Hexagonal Sc2TlP3 from first principles

This crystal was modelled from Sc2GaP3 (P-6m2; itself a randomly generated crystal) by replacing Ga by Tl.

r2SCAN: meta-GGA DFT (VASP), gave the structure
PBEsol: plane-wave DFT (VASP), relaxed for itself
MACE-MPA-0: machine-learned potential, relaxed for itself

Computing times, on virtual CPUs of a shared Intel Xeon server
Method | k-points | One run
r2SCAN (VASP) | 11×11×4 | 2.6 min on 1 CPU
PBEsol (VASP) | 11×11×4 | 57 s on 1 CPU
MS2 (VASP) | 11×11×4 | 5 min on 1 CPU
MACE-MPA-0 | n/a | under 1 s on 1 CPU
One run is the wall time to compute the 6-atom cell from scratch, at fixed geometry with those k-points, plus any analysis of its bands, orbitals and charges, which differs between methods.

A machine-learned potential finds that this structure, once disturbed, distorts and gains at least 37 meV per atom. The formation energy's elemental references include orthorhombic P. The density of states is a broadened average over interpolated bands, and can be 20% or more from the value at the Fermi level itself.

Formation energy (eV/atom): r2SCAN gives −0.801, PBEsol gives −0.710, MACE-MPA-0 gives −0.720
Volume per atom (Å³): r2SCAN gives 20.62, PBEsol gives 19.90, MACE-MPA-0 gives 20.96
Density of states at E_F (states/eV per atom): r2SCAN gives 0.27, PBEsol gives 0.29

It has no band gap in r2SCAN, and the states at the Fermi level are mainly P p and Sc d.

At 0 K, MACE-MPA-0 finds almost no stiffness against one strain.

The crystal is hexagonal (P-6m2). Its primitive cell in JSON:
{"lattice_angstrom": [[3.8316, 0.0, 0.0], [-1.9158, 3.3182, 0.0], [0.0, 0.0, 9.7321]], "species": ["P", "P", "P", "Sc", "Sc", "Tl"], "fractional": [[0.3333, 0.6667, 0.6849], [0.3333, 0.6667, 0.3151], [0.0, 0.0, 0.0], [0.6667, 0.3333, 0.8344], [0.6667, 0.3333, 0.1656], [0.6667, 0.3333, 0.5]]}